Relaxed structures from a DFT study of an adlayer of CHC on Mo(111)

They can include metastable forms and reference structures, such as a clean host or a free molecule. Learned potentials proposed many of the starting structures, and made any amorphous part.

A slab (C18H9Mo84), relaxed in rev-vdW-DF2 with the first 42 atoms held:
111
Lattice="11.7814 0 0 -5.8907 10.203 0 0 0 27.5" pbc="T T F"
Mo 9.257 0.486 6
Mo 1.683 1.943 6
Mo 5.891 3.401 6
Mo -1.683 4.859 6
Mo 2.525 6.316 6
Mo 6.732 7.774 6
Mo -0.841 9.231 6
Mo 6.732 0.972 6.909
Mo -0.841 2.429 6.909
Mo 3.366 3.887 6.909
Mo 7.574 5.344 6.909
Mo 0 6.802 6.909
Mo 4.208 8.26 6.909
Mo -3.366 9.717 6.909
Mo 0 0 7.818
Mo 4.208 1.458 7.818
Mo 8.415 2.915 7.818
Mo 0.842 4.373 7.818
Mo 5.049 5.83 7.818
Mo -2.525 7.288 7.818
Mo 1.683 8.745 7.818
Mo 9.257 0.486 8.727
Mo 1.683 1.943 8.727
Mo 5.891 3.401 8.727
Mo -1.683 4.859 8.727
Mo 2.525 6.316 8.727
Mo 6.732 7.774 8.727
Mo -0.841 9.231 8.727
Mo 6.732 0.972 9.636
Mo -0.841 2.429 9.636
Mo 3.366 3.887 9.636
Mo 7.574 5.344 9.636
Mo 0 6.802 9.636
Mo 4.208 8.26 9.636
Mo -3.366 9.717 9.636
Mo 0 0 10.545
Mo 4.208 1.458 10.545
Mo 8.415 2.915 10.545
Mo 0.842 4.373 10.545
Mo 5.049 5.83 10.545
Mo -2.525 7.288 10.545
Mo 1.683 8.745 10.545
Mo 9.272 0.49 11.461
Mo 1.682 1.956 11.473
Mo 5.877 3.412 11.489
Mo -1.695 4.844 11.481
Mo 2.521 6.306 11.459
Mo 6.747 7.767 11.466
Mo -0.834 9.244 11.455
Mo -0.836 2.429 12.337
Mo 6.735 0.99 12.367
Mo 3.351 3.886 12.352
Mo -0.014 6.784 12.391
Mo 4.232 8.243 12.368
Mo -3.352 9.716 12.367
Mo 7.571 5.326 12.456
Mo 0.036 0.009 13.301
Mo 4.169 1.468 13.318
Mo 8.417 2.893 13.341
Mo 0.825 4.369 13.319
Mo 5.028 5.826 13.312
Mo -2.514 7.282 13.289
Mo 1.706 8.738 13.256
Mo 9.296 0.5 14.18
Mo 2.505 6.297 14.201
Mo -0.774 9.269 14.188
Mo 5.83 3.433 14.305
Mo -1.697 4.8 14.281
Mo 6.79 7.756 14.263
Mo 1.681 1.965 14.354
Mo 6.736 0.979 14.978
Mo -0.794 2.431 15.023
Mo 3.341 3.897 15.029
Mo -0.009 6.858 15.036
Mo 4.218 8.269 14.979
Mo -3.315 9.695 15.01
Mo 7.569 5.313 15.126
Mo -2.385 7.285 15.92
Mo 1.798 8.744 15.885
Mo 0.726 4.521 16.039
Mo 4.904 5.896 16.026
Mo 5.849 10.087 15.972
Mo 4.241 1.486 16.057
Mo 8.494 2.763 16.056
C 8.408 0.622 16.233
C 3.099 6.919 16.232
C -1.605 9.449 16.23
C 1.96 1.149 16.251
C 6.149 2.519 16.279
C -1.114 5.464 16.285
C 5.92 7.977 16.273
C 1.734 6.605 16.445
C -0.554 8.529 16.447
C 3.599 9.902 16.41
C 6.573 3.853 16.533
C 6.915 6.991 16.486
C -2.477 5.138 16.55
C -0.354 3.184 16.997
C 3.836 3.165 17.013
C 1.659 0.149 17.137
C 10.378 2.358 17.185
C 3.646 4.478 17.21
H 1.44 6.132 17.432
H 7.565 7.132 17.398
H 0.045 8.626 17.396
H 4.154 9.911 17.397
H 6.265 4.309 17.495
H -2.719 4.757 17.565
H 10.259 1.656 18.023
H 3.127 4.927 18.069
H -3.749 10.043 18.066

A slab (C18H9Mo84), relaxed in rev-vdW-DF2 with the first 42 atoms held:
111
Lattice="11.7814 0 0 -5.8907 10.203 0 0 0 27.5" pbc="T T F"
Mo 9.257 0.486 6
Mo 1.683 1.943 6
Mo 5.891 3.401 6
Mo -1.683 4.859 6
Mo 2.525 6.316 6
Mo 6.732 7.774 6
Mo -0.841 9.231 6
Mo 6.732 0.972 6.909
Mo -0.841 2.429 6.909
Mo 3.366 3.887 6.909
Mo 7.574 5.344 6.909
Mo 0 6.802 6.909
Mo 4.208 8.26 6.909
Mo -3.366 9.717 6.909
Mo 0 0 7.818
Mo 4.208 1.458 7.818
Mo 8.415 2.915 7.818
Mo 0.842 4.373 7.818
Mo 5.049 5.83 7.818
Mo -2.525 7.288 7.818
Mo 1.683 8.745 7.818
Mo 9.257 0.486 8.727
Mo 1.683 1.943 8.727
Mo 5.891 3.401 8.727
Mo -1.683 4.859 8.727
Mo 2.525 6.316 8.727
Mo 6.732 7.774 8.727
Mo -0.841 9.231 8.727
Mo 6.732 0.972 9.636
Mo -0.841 2.429 9.636
Mo 3.366 3.887 9.636
Mo 7.574 5.344 9.636
Mo 0 6.802 9.636
Mo 4.208 8.26 9.636
Mo -3.366 9.717 9.636
Mo 0 0 10.545
Mo 4.208 1.458 10.545
Mo 8.415 2.915 10.545
Mo 0.842 4.373 10.545
Mo 5.049 5.83 10.545
Mo -2.525 7.288 10.545
Mo 1.683 8.745 10.545
Mo 5.891 3.399 11.441
Mo 9.261 0.491 11.459
Mo 1.675 1.959 11.468
Mo -1.677 4.859 11.487
Mo 2.518 6.307 11.472
Mo 6.738 7.771 11.469
Mo -0.84 9.215 11.465
Mo -0.845 2.448 12.35
Mo 0.004 6.778 12.329
Mo 6.747 0.931 12.381
Mo 3.369 3.886 12.423
Mo 7.575 5.34 12.424
Mo 4.222 8.252 12.383
Mo -3.364 9.718 12.377
Mo -0.002 0.038 13.293
Mo 4.178 1.419 13.283
Mo 8.449 2.928 13.319
Mo 0.836 4.387 13.345
Mo 5.035 5.844 13.298
Mo -2.512 7.245 13.31
Mo 1.673 8.724 13.288
Mo 5.913 3.288 14.08
Mo 9.256 0.489 14.201
Mo 1.665 2.016 14.244
Mo 2.535 6.322 14.212
Mo 6.758 7.815 14.238
Mo -0.824 9.169 14.239
Mo -1.76 4.871 14.399
Mo -0.799 2.525 15.027
Mo -0.012 6.75 14.996
Mo 4.203 8.325 15.04
Mo -3.412 9.71 15.005
Mo 6.685 1.004 15.057
Mo 3.503 3.938 15.107
Mo 7.301 5.275 15.147
Mo 0.041 0.077 15.895
Mo 4.169 1.344 15.94
Mo 1.742 8.707 15.904
C 5.594 4.074 16.006
Mo -2.542 7.334 16
Mo 8.458 2.785 16.093
Mo 0.886 4.552 16.118
Mo 4.954 6.114 16.1
C 8.401 0.659 16.245
C -1.708 9.329 16.248
C 1.897 1.161 16.25
C -2.674 5.122 16.273
C 2.962 7.025 16.265
C 5.951 8.149 16.301
C 6.931 7.116 16.433
C 3.593 9.954 16.422
C 2.361 2.506 16.482
C 5.867 2.73 16.492
C 2.89 5.598 16.484
C -0.385 9.822 16.457
C -0.503 3.438 16.948
C -0.923 6.856 16.997
C -1.429 2.484 17.182
C 8.272 4.523 17.182
C 0.331 6.461 17.208
H 2.019 2.991 17.433
H 7.609 7.202 17.353
H 0.13 9.532 17.411
H 4.179 10.012 17.379
H 6.2 2.581 17.541
H 2.447 5.223 17.462
H 10.332 1.809 18.049
H 7.872 4.912 18.123
H 0.985 6.715 18.051

A slab (C18H9Mo84), relaxed in rev-vdW-DF2 with the first 42 atoms held:
111
Lattice="11.7814 0 0 -5.8907 10.203 0 0 0 27.5" pbc="T T F"
Mo 9.257 0.486 6
Mo 1.683 1.943 6
Mo 5.891 3.401 6
Mo -1.683 4.859 6
Mo 2.525 6.316 6
Mo 6.732 7.774 6
Mo -0.841 9.231 6
Mo 6.732 0.972 6.909
Mo -0.841 2.429 6.909
Mo 3.366 3.887 6.909
Mo 7.574 5.344 6.909
Mo 0 6.802 6.909
Mo 4.208 8.26 6.909
Mo -3.366 9.717 6.909
Mo 0 0 7.818
Mo 4.208 1.458 7.818
Mo 8.415 2.915 7.818
Mo 0.842 4.373 7.818
Mo 5.049 5.83 7.818
Mo -2.525 7.288 7.818
Mo 1.683 8.745 7.818
Mo 9.257 0.486 8.727
Mo 1.683 1.943 8.727
Mo 5.891 3.401 8.727
Mo -1.683 4.859 8.727
Mo 2.525 6.316 8.727
Mo 6.732 7.774 8.727
Mo -0.841 9.231 8.727
Mo 6.732 0.972 9.636
Mo -0.841 2.429 9.636
Mo 3.366 3.887 9.636
Mo 7.574 5.344 9.636
Mo 0 6.802 9.636
Mo 4.208 8.26 9.636
Mo -3.366 9.717 9.636
Mo 0 0 10.545
Mo 4.208 1.458 10.545
Mo 8.415 2.915 10.545
Mo 0.842 4.373 10.545
Mo 5.049 5.83 10.545
Mo -2.525 7.288 10.545
Mo 1.683 8.745 10.545
Mo 9.268 0.5 11.461
Mo 1.684 1.955 11.477
Mo 5.885 3.398 11.482
Mo -1.694 4.836 11.487
Mo 2.521 6.313 11.458
Mo 6.746 7.769 11.466
Mo -0.842 9.234 11.454
Mo 3.354 3.877 12.346
Mo 6.723 0.99 12.403
Mo -0.823 2.429 12.352
Mo 7.564 5.326 12.438
Mo -0.007 6.78 12.366
Mo 4.23 8.26 12.368
Mo -3.349 9.715 12.367
Mo 0.033 0.02 13.303
Mo 4.168 1.467 13.336
Mo 8.413 2.893 13.345
Mo 0.847 4.367 13.337
Mo 5.016 5.829 13.289
Mo -2.513 7.267 13.284
Mo 1.703 8.756 13.253
Mo 9.295 0.526 14.196
Mo 2.505 6.322 14.154
Mo -0.789 9.186 14.195
Mo 5.816 3.434 14.287
Mo -1.701 4.799 14.267
Mo 6.773 7.756 14.261
Mo 1.685 1.939 14.364
Mo 6.697 0.961 15.048
Mo 3.308 3.903 15.036
Mo 0.025 6.78 14.991
Mo 4.196 8.263 14.997
Mo -3.327 9.666 15.007
Mo -0.772 2.481 15.061
Mo 7.564 5.302 15.116
Mo 4.932 5.957 15.909
Mo -2.473 7.245 15.891
Mo 1.809 8.763 15.87
Mo 8.454 2.789 16.043
Mo 5.852 10.08 15.963
Mo 4.271 1.428 16.11
C 8.441 0.65 16.23
Mo 0.842 4.508 16.162
C 3.046 6.864 16.235
C -1.62 9.185 16.213
C 1.995 1.129 16.274
C 6.123 2.587 16.274
C -1.12 5.566 16.274
C 5.924 7.996 16.274
C -0.345 9.756 16.436
C 3.62 9.938 16.42
C 6.455 3.941 16.509
C -2.47 5.134 16.53
C 1.661 6.691 16.543
C 6.927 7.014 16.468
C 3.462 2.978 17.006
C -0.365 3.238 17.034
C 1.659 0.128 17.141
C 10.321 2.465 17.206
C 2.81 4.136 17.21
H 0.24 9.43 17.346
H 6.045 4.402 17.443
H 7.56 7.145 17.394
H 4.21 9.985 17.392
H -2.681 4.753 17.549
H 1.333 6.363 17.563
H 10.177 1.786 18.059
H 2.929 4.793 18.083
H -3.767 10.002 18.073

A slab (C18H9Mo84), relaxed in rev-vdW-DF2 with the first 42 atoms held:
111
Lattice="11.7814 0 0 -5.8907 10.203 0 0 0 27.5" pbc="T T F"
Mo 9.257 0.486 6
Mo 1.683 1.943 6
Mo 5.891 3.401 6
Mo -1.683 4.859 6
Mo 2.525 6.316 6
Mo 6.732 7.774 6
Mo -0.841 9.231 6
Mo 6.732 0.972 6.909
Mo -0.841 2.429 6.909
Mo 3.366 3.887 6.909
Mo 7.574 5.344 6.909
Mo 0 6.802 6.909
Mo 4.208 8.26 6.909
Mo -3.366 9.717 6.909
Mo 0 0 7.818
Mo 4.208 1.458 7.818
Mo 8.415 2.915 7.818
Mo 0.842 4.373 7.818
Mo 5.049 5.83 7.818
Mo -2.525 7.288 7.818
Mo 1.683 8.745 7.818
Mo 9.257 0.486 8.727
Mo 1.683 1.943 8.727
Mo 5.891 3.401 8.727
Mo -1.683 4.859 8.727
Mo 2.525 6.316 8.727
Mo 6.732 7.774 8.727
Mo -0.841 9.231 8.727
Mo 6.732 0.972 9.636
Mo -0.841 2.429 9.636
Mo 3.366 3.887 9.636
Mo 7.574 5.344 9.636
Mo 0 6.802 9.636
Mo 4.208 8.26 9.636
Mo -3.366 9.717 9.636
Mo 0 0 10.545
Mo 4.208 1.458 10.545
Mo 8.415 2.915 10.545
Mo 0.842 4.373 10.545
Mo 5.049 5.83 10.545
Mo -2.525 7.288 10.545
Mo 1.683 8.745 10.545
Mo 9.268 0.486 11.46
Mo 1.682 1.945 11.498
Mo 5.892 3.405 11.47
Mo -1.688 4.843 11.484
Mo 2.52 6.314 11.451
Mo 6.749 7.773 11.476
Mo -0.851 9.243 11.465
Mo -3.356 9.71 12.332
Mo 6.727 0.992 12.38
Mo -0.844 2.415 12.355
Mo 3.365 3.895 12.362
Mo 7.582 5.339 12.431
Mo -0.029 6.782 12.377
Mo 4.225 8.255 12.385
Mo 0.021 0.003 13.331
Mo 4.162 1.496 13.323
Mo 8.439 2.882 13.323
Mo 0.856 4.339 13.331
Mo 5.044 5.827 13.268
Mo -2.516 7.303 13.325
Mo 1.672 8.75 13.256
Mo 2.476 6.309 14.124
Mo 9.29 0.473 14.213
Mo -0.885 9.245 14.205
Mo 1.68 1.96 14.275
Mo 5.843 3.433 14.252
Mo -1.697 4.807 14.267
Mo 6.794 7.785 14.278
Mo 6.729 0.979 14.976
Mo 0.024 6.782 15.005
Mo 4.165 8.179 14.998
Mo -3.413 9.805 15.008
Mo -0.747 2.428 15.053
Mo 3.313 3.916 15.119
Mo 7.611 5.321 15.072
Mo 5.043 5.902 15.873
Mo 1.604 8.765 15.888
Mo 4.298 1.422 16.005
Mo 8.432 2.715 16.05
Mo 5.806 10.031 16.036
Mo -2.431 7.43 16.065
C 8.432 0.601 16.218
Mo 0.744 4.478 16.194
C 3.078 6.281 16.199
C -0.594 8.435 16.243
C 6.11 2.571 16.271
C -1.149 5.557 16.269
C 5.892 7.935 16.28
C -0.259 9.804 16.413
C 3.51 9.782 16.428
C 6.469 3.93 16.452
C -2.492 5.17 16.496
C 6.924 6.956 16.482
C 1.761 6.63 16.589
C 3.116 2.723 16.907
C -0.454 3.172 17.02
C -4.271 9.786 16.974
C 10.285 2.323 17.188
C -3.023 9.286 17.157
C 2.45 3.815 17.316
H 5.378 0.114 17.395
H 6.059 4.429 17.377
H 4.11 9.808 17.394
H 9.067 4.693 17.477
H 7.416 6.968 17.482
H 1.376 6.484 17.625
H 10.193 1.621 18.029
H -2.363 9.568 17.991
H 2.783 4.419 18.173

A slab (C24H12Mo84), relaxed in rev-vdW-DF2 with the first 42 atoms held:
120
Lattice="11.7814 0 0 -5.8907 10.203 0 0 0 27.5" pbc="T T F"
Mo 9.257 0.486 6
Mo 1.683 1.943 6
Mo 5.891 3.401 6
Mo -1.683 4.859 6
Mo 2.525 6.316 6
Mo 6.732 7.774 6
Mo -0.841 9.231 6
Mo 6.732 0.972 6.909
Mo -0.841 2.429 6.909
Mo 3.366 3.887 6.909
Mo 7.574 5.344 6.909
Mo 0 6.802 6.909
Mo 4.208 8.26 6.909
Mo -3.366 9.717 6.909
Mo 0 0 7.818
Mo 4.208 1.458 7.818
Mo 8.415 2.915 7.818
Mo 0.842 4.373 7.818
Mo 5.049 5.83 7.818
Mo -2.525 7.288 7.818
Mo 1.683 8.745 7.818
Mo 9.257 0.486 8.727
Mo 1.683 1.943 8.727
Mo 5.891 3.401 8.727
Mo -1.683 4.859 8.727
Mo 2.525 6.316 8.727
Mo 6.732 7.774 8.727
Mo -0.841 9.231 8.727
Mo 6.732 0.972 9.636
Mo -0.841 2.429 9.636
Mo 3.366 3.887 9.636
Mo 7.574 5.344 9.636
Mo 0 6.802 9.636
Mo 4.208 8.26 9.636
Mo -3.366 9.717 9.636
Mo 0 0 10.545
Mo 4.208 1.458 10.545
Mo 8.415 2.915 10.545
Mo 0.842 4.373 10.545
Mo 5.049 5.83 10.545
Mo -2.525 7.288 10.545
Mo 1.683 8.745 10.545
Mo 9.259 0.491 11.414
Mo -0.839 9.248 11.444
Mo 1.688 1.955 11.485
Mo 5.888 3.417 11.486
Mo -1.671 4.831 11.465
Mo 2.528 6.305 11.46
Mo 6.734 7.758 11.472
Mo 3.352 3.886 12.338
Mo -3.368 9.729 12.314
Mo 6.694 1.008 12.388
Mo -0.84 2.43 12.374
Mo 7.58 5.341 12.437
Mo 0.002 6.782 12.391
Mo 4.209 8.247 12.391
Mo 0.044 0.006 13.247
Mo -2.478 7.27 13.209
Mo 1.67 8.743 13.234
Mo 4.198 1.469 13.314
Mo 8.421 2.912 13.313
Mo 0.827 4.322 13.349
Mo 5.032 5.849 13.341
Mo 9.197 0.472 14.022
Mo 2.526 6.333 14.228
Mo -0.823 9.261 14.246
Mo 5.855 3.447 14.267
Mo -1.696 4.837 14.277
Mo 6.777 7.802 14.253
Mo 1.616 1.861 14.397
Mo -3.26 9.568 14.922
Mo 3.335 3.886 14.968
Mo 0.019 6.849 15.037
Mo 6.803 0.949 15.133
Mo -0.856 2.221 15.123
Mo 7.592 5.381 15.062
Mo 4.209 8.409 15.101
C 9.846 0.247 16.015
Mo 4.231 1.611 15.961
Mo 8.376 2.801 16.007
Mo 0.769 4.456 16.047
Mo 4.962 5.938 16.091
C -1.074 5.478 16.237
C 3.114 7.027 16.239
Mo 1.559 8.739 16.242
C 2.182 0.946 16.25
C 6.106 2.625 16.289
Mo -2.386 7.44 16.26
C 5.946 8.03 16.261
C -0.61 8.499 16.311
Mo -5.687 10.081 16.285
C -2.45 5.217 16.45
C 1.778 6.536 16.377
C 6.56 3.972 16.501
C 6.871 6.972 16.49
C -0.338 9.889 16.486
C 8.529 0.536 16.575
C -0.464 3.276 17.006
C 3.816 4.593 16.968
C -3.675 9.967 17.036
C 2.911 3.603 17.07
C 10.195 2.618 17.281
H 1.575 5.958 17.338
H 5.168 0.139 17.444
H -2.708 4.768 17.428
H 6.346 4.433 17.49
H 7.413 7.01 17.463
H 8.407 0.669 17.664
H 2.513 3.031 17.914
H -3.271 9.805 18.037
H 10.116 1.873 18.082
C -2.323 7.424 18.333
C 1.631 8.634 18.306
C 5.663 10.149 18.312
C 1.644 8.542 19.53
C 5.396 10.177 19.512
C -2.303 7.378 19.56
H 11.048 0.001 20.556
H -2.279 7.354 20.631
H 1.666 8.459 20.598

A slab (C24H12Mo84), relaxed in rev-vdW-DF2 with the first 42 atoms held:
120
Lattice="11.7814 0 0 -5.8907 10.203 0 0 0 27.5" pbc="T T F"
Mo 9.257 0.486 6
Mo 1.683 1.943 6
Mo 5.891 3.401 6
Mo -1.683 4.859 6
Mo 2.525 6.316 6
Mo 6.732 7.774 6
Mo -0.841 9.231 6
Mo 6.732 0.972 6.909
Mo -0.841 2.429 6.909
Mo 3.366 3.887 6.909
Mo 7.574 5.344 6.909
Mo 0 6.802 6.909
Mo 4.208 8.26 6.909
Mo -3.366 9.717 6.909
Mo 0 0 7.818
Mo 4.208 1.458 7.818
Mo 8.415 2.915 7.818
Mo 0.842 4.373 7.818
Mo 5.049 5.83 7.818
Mo -2.525 7.288 7.818
Mo 1.683 8.745 7.818
Mo 9.257 0.486 8.727
Mo 1.683 1.943 8.727
Mo 5.891 3.401 8.727
Mo -1.683 4.859 8.727
Mo 2.525 6.316 8.727
Mo 6.732 7.774 8.727
Mo -0.841 9.231 8.727
Mo 6.732 0.972 9.636
Mo -0.841 2.429 9.636
Mo 3.366 3.887 9.636
Mo 7.574 5.344 9.636
Mo 0 6.802 9.636
Mo 4.208 8.26 9.636
Mo -3.366 9.717 9.636
Mo 0 0 10.545
Mo 4.208 1.458 10.545
Mo 8.415 2.915 10.545
Mo 0.842 4.373 10.545
Mo 5.049 5.83 10.545
Mo -2.525 7.288 10.545
Mo 1.683 8.745 10.545
Mo 1.669 1.974 11.444
Mo 5.902 3.394 11.425
Mo 6.753 7.769 11.446
Mo 9.248 0.491 11.465
Mo -1.682 4.853 11.495
Mo 2.508 6.312 11.463
Mo -0.837 9.212 11.457
Mo 0.01 6.78 12.326
Mo 6.752 0.933 12.385
Mo -0.842 2.446 12.359
Mo 3.37 3.886 12.414
Mo 7.58 5.342 12.421
Mo 4.217 8.253 12.393
Mo -3.368 9.72 12.362
Mo 0.003 0.024 13.218
Mo 4.174 1.433 13.225
Mo 5.04 5.848 13.227
Mo 8.447 2.921 13.328
Mo 0.828 4.377 13.348
Mo -2.52 7.257 13.305
Mo 1.673 8.733 13.305
Mo 5.896 3.298 14.074
Mo 1.699 1.996 14.237
Mo 2.591 6.308 14.226
Mo 6.719 7.83 14.247
Mo -0.845 9.21 14.232
Mo 9.291 0.494 14.254
Mo -1.774 4.851 14.41
Mo -0.787 2.465 15.039
Mo -0.027 6.753 14.953
Mo -3.386 9.77 15.013
Mo 6.634 1.004 15.074
Mo 4.203 8.32 15.063
Mo 3.525 3.947 15.157
Mo 7.247 5.303 15.164
Mo 1.699 8.666 15.922
C 5.557 4.063 15.994
Mo -2.555 7.333 15.98
Mo 0.131 0.074 16.145
Mo 8.42 2.806 16.097
Mo 0.844 4.573 16.1
C 8.345 0.654 16.246
C 1.912 1.215 16.24
Mo 4.17 1.34 16.215
C -2.715 5.134 16.267
C 2.966 7.026 16.267
C 5.946 8.143 16.263
C -1.71 9.303 16.251
Mo 4.971 6.107 16.354
C 6.959 7.147 16.425
C -0.366 9.772 16.441
C 2.322 2.581 16.46
C 5.969 2.744 16.469
C 2.85 5.601 16.454
C 3.492 9.92 16.474
C -0.58 3.506 16.919
C -0.921 6.882 16.956
C 10.294 2.542 17.185
C 8.226 4.548 17.177
C 0.356 6.564 17.156
H 1.945 3.015 17.424
H 2.364 5.244 17.422
H -4.172 7.288 17.359
H 0.125 9.477 17.407
H 4.039 9.951 17.439
H 6.374 2.668 17.503
H 10.324 1.865 18.047
H 0.994 6.756 18.026
H 7.793 4.927 18.107
C -5.49 10.153 18.2
C 4.226 1.375 18.28
C 5.043 5.922 18.401
C -5.315 10.067 19.412
C 4.283 1.4 19.506
C 5.087 5.807 19.624
H -5.154 10.005 20.47
H 4.316 1.428 20.577
H 5.126 5.707 20.691

A slab (C24H12Mo84), relaxed in rev-vdW-DF2 with the first 42 atoms held:
120
Lattice="11.7814 0 0 -5.8907 10.203 0 0 0 27.5" pbc="T T F"
Mo 9.257 0.486 6
Mo 1.683 1.943 6
Mo 5.891 3.401 6
Mo -1.683 4.859 6
Mo 2.525 6.316 6
Mo 6.732 7.774 6
Mo -0.841 9.231 6
Mo 6.732 0.972 6.909
Mo -0.841 2.429 6.909
Mo 3.366 3.887 6.909
Mo 7.574 5.344 6.909
Mo 0 6.802 6.909
Mo 4.208 8.26 6.909
Mo -3.366 9.717 6.909
Mo 0 0 7.818
Mo 4.208 1.458 7.818
Mo 8.415 2.915 7.818
Mo 0.842 4.373 7.818
Mo 5.049 5.83 7.818
Mo -2.525 7.288 7.818
Mo 1.683 8.745 7.818
Mo 9.257 0.486 8.727
Mo 1.683 1.943 8.727
Mo 5.891 3.401 8.727
Mo -1.683 4.859 8.727
Mo 2.525 6.316 8.727
Mo 6.732 7.774 8.727
Mo -0.841 9.231 8.727
Mo 6.732 0.972 9.636
Mo -0.841 2.429 9.636
Mo 3.366 3.887 9.636
Mo 7.574 5.344 9.636
Mo 0 6.802 9.636
Mo 4.208 8.26 9.636
Mo -3.366 9.717 9.636
Mo 0 0 10.545
Mo 4.208 1.458 10.545
Mo 8.415 2.915 10.545
Mo 0.842 4.373 10.545
Mo 5.049 5.83 10.545
Mo -2.525 7.288 10.545
Mo 1.683 8.745 10.545
Mo 6.722 7.771 11.414
Mo 9.26 0.505 11.452
Mo 1.684 1.948 11.476
Mo 5.883 3.395 11.466
Mo -1.667 4.85 11.46
Mo 2.522 6.304 11.463
Mo -0.851 9.244 11.461
Mo 3.347 3.88 12.337
Mo 6.727 0.967 12.4
Mo -0.839 2.438 12.357
Mo 7.597 5.328 12.396
Mo 0.017 6.8 12.42
Mo 4.195 8.26 12.388
Mo -3.374 9.718 12.36
Mo -2.503 7.279 13.236
Mo -0.005 0.043 13.253
Mo 4.172 1.44 13.332
Mo 8.425 2.925 13.291
Mo 0.852 4.358 13.34
Mo 5.038 5.811 13.298
Mo 1.699 8.756 13.252
Mo 6.727 7.71 14.03
Mo 5.883 3.431 14.149
Mo 9.29 0.487 14.237
Mo -1.683 4.89 14.262
Mo 2.579 6.338 14.257
Mo -0.89 9.228 14.27
Mo 1.638 1.887 14.356
Mo 3.384 3.888 14.973
Mo -3.493 9.544 15.024
Mo 6.734 0.97 15.076
Mo -0.819 2.502 15.051
Mo 0.078 6.86 15.087
Mo 4.331 8.355 15.124
Mo 7.577 5.399 15.156
Mo 8.283 2.953 15.842
Mo 4.232 1.518 16.004
C 6.549 8.369 16.026
Mo 0.906 4.486 16.093
Mo 5.059 5.833 16.053
C 1.989 1.06 16.228
C 6.035 2.71 16.237
C 3.225 7.002 16.227
Mo 1.671 8.823 16.218
Mo -0.077 0.147 16.346
C -1.032 5.476 16.275
Mo -2.427 7.29 16.282
C -0.643 8.476 16.295
C 3.732 10.012 16.275
C 8.491 0.661 16.427
C 1.869 6.609 16.427
C -2.375 5.038 16.462
C -0.296 9.839 16.473
C 7.018 7.104 16.558
C 6.506 4.016 16.676
C -0.031 3.041 17.019
C 3.84 4.616 16.978
C 2.826 0.34 17.052
C 2.859 3.707 17.123
C -0.826 2.01 17.294
H 5.252 0.115 17.433
H 8.472 1.263 17.376
H 9.213 4.441 17.391
H 1.651 6.065 17.398
H 6.793 6.879 17.63
H 6.54 4.241 17.761
H 2.638 3.035 17.96
H -3.196 10.092 18.038
H 10.264 1.897 18.136
C -2.436 7.454 18.33
C 1.728 8.831 18.282
C 5.911 9.765 18.335
C 1.756 8.862 19.509
C 5.948 9.343 19.488
C -2.447 7.516 19.558
H 5.984 8.984 20.497
H -2.452 7.584 20.628
H 1.788 8.878 20.58

A slab (C24H12Mo84), relaxed in rev-vdW-DF2 with the first 42 atoms held:
120
Lattice="11.7814 0 0 -5.8907 10.203 0 0 0 27.5" pbc="T T F"
Mo 9.257 0.486 6
Mo 1.683 1.943 6
Mo 5.891 3.401 6
Mo -1.683 4.859 6
Mo 2.525 6.316 6
Mo 6.732 7.774 6
Mo -0.841 9.231 6
Mo 6.732 0.972 6.909
Mo -0.841 2.429 6.909
Mo 3.366 3.887 6.909
Mo 7.574 5.344 6.909
Mo 0 6.802 6.909
Mo 4.208 8.26 6.909
Mo -3.366 9.717 6.909
Mo 0 0 7.818
Mo 4.208 1.458 7.818
Mo 8.415 2.915 7.818
Mo 0.842 4.373 7.818
Mo 5.049 5.83 7.818
Mo -2.525 7.288 7.818
Mo 1.683 8.745 7.818
Mo 9.257 0.486 8.727
Mo 1.683 1.943 8.727
Mo 5.891 3.401 8.727
Mo -1.683 4.859 8.727
Mo 2.525 6.316 8.727
Mo 6.732 7.774 8.727
Mo -0.841 9.231 8.727
Mo 6.732 0.972 9.636
Mo -0.841 2.429 9.636
Mo 3.366 3.887 9.636
Mo 7.574 5.344 9.636
Mo 0 6.802 9.636
Mo 4.208 8.26 9.636
Mo -3.366 9.717 9.636
Mo 0 0 10.545
Mo 4.208 1.458 10.545
Mo 8.415 2.915 10.545
Mo 0.842 4.373 10.545
Mo 5.049 5.83 10.545
Mo -2.525 7.288 10.545
Mo 1.683 8.745 10.545
Mo -0.844 9.251 11.397
Mo 9.283 0.497 11.458
Mo 1.686 1.951 11.489
Mo 5.884 3.404 11.478
Mo -1.684 4.831 11.469
Mo 2.506 6.301 11.452
Mo 6.739 7.776 11.452
Mo 3.341 3.896 12.344
Mo 6.762 1.022 12.38
Mo -0.83 2.422 12.357
Mo 7.566 5.322 12.439
Mo -0.019 6.779 12.392
Mo 4.223 8.245 12.388
Mo -3.365 9.72 12.362
Mo -2.523 7.254 13.213
Mo 1.691 8.743 13.201
Mo 4.171 1.497 13.315
Mo 8.429 2.894 13.34
Mo 5.007 5.822 13.275
Mo -5.835 10.189 13.314
Mo 0.831 4.363 13.353
Mo -0.767 9.294 14
Mo 9.277 0.473 14.228
Mo 2.463 6.348 14.23
Mo 5.808 3.432 14.308
Mo -1.719 4.836 14.287
Mo 6.763 7.727 14.281
Mo 1.701 1.879 14.392
Mo -0.745 2.416 15.014
Mo 3.31 3.912 15.017
Mo 4.146 8.228 15.012
Mo -3.176 9.479 15.014
Mo 6.718 0.915 15.052
Mo 7.51 5.309 15.085
Mo -0.168 6.961 15.068
C -1.25 8.706 15.972
Mo 5.914 10.059 15.963
Mo 4.28 1.498 16.072
Mo 8.487 2.777 16.068
Mo 0.748 4.541 16.076
C 2.088 0.927 16.24
Mo 1.75 8.849 16.19
C 8.479 0.709 16.262
C 6.149 2.528 16.304
C -1.175 5.501 16.279
C 2.969 6.958 16.281
Mo -2.624 7.189 16.337
C 5.835 7.976 16.251
C -2.517 4.983 16.436
Mo 4.707 5.858 16.382
C 1.566 6.663 16.421
C 6.761 6.928 16.432
C 3.63 9.935 16.4
C 6.517 3.875 16.484
C -0.361 9.725 16.478
C 3.636 3.122 16.97
C -0.321 3.203 16.992
C -4.083 10.051 17.061
C -1.361 2.36 17.159
C 3.187 4.377 17.181
H 6.153 4.381 17.416
H 9.093 4.399 17.391
H 1.28 6.168 17.404
H 7.34 7.006 17.409
H 4.196 9.915 17.38
H -0.506 10.111 17.523
H 10.304 1.646 17.985
H -3.711 9.733 18.036
H 2.627 4.731 18.06
C -2.315 7.51 18.345
C 1.751 8.893 18.26
C 4.972 6.116 18.423
C -2.109 7.708 19.542
C 1.806 8.913 19.486
C 5.195 6.318 19.614
H -1.919 7.875 20.583
H 1.846 8.913 20.557
H 5.377 6.492 20.655
